Relaxed crystal structures

Be3TeSe2 (P31), relaxed in r2SCAN+rVV10:
{"group": "P3_1", "cell": {"a": 6.51, "c": 9.208}, "sites": [["Te", "3a", 0.2247, 0.1123, 0], ["Se", "3a", 0.5503, 0.7753, 0.0001], ["Se", "3a", 0.8881, 0.4437, 0.0001], ["Be", "3a", 0.2429, 0.1113, 0.2591], ["Be", "3a", 0.5366, 0.759, 0.2458], ["Be", "3a", 0.8893, 0.4609, 0.2458]]}

Be3TeS2 (Cmc21), relaxed in r2SCAN+rVV10:
{"group": "Cmc2_1", "cell": {"a": 10.844, "b": 6.233, "c": 5.949}, "sites": [["Te", "4a", 0, 0.3267, 0.374], ["S", "8b", 0.3283, 0.3392, 0.3773], ["Be", "4a", 0, 0.2959, 0.9722], ["Be", "8b", 0.3167, 0.3478, 0.0164]]}

Zn3TeS2 (Cmc21), relaxed in r2SCAN+rVV10:
{"group": "Cmc2_1", "cell": {"a": 11.881, "b": 6.833, "c": 6.493}, "sites": [["Te", "4a", 0, 0.327, 0.374], ["S", "8b", 0.3284, 0.339, 0.3759], ["Zn", "4a", 0, 0.3005, 0.973], ["Zn", "8b", 0.3191, 0.3457, 0.0152]]}
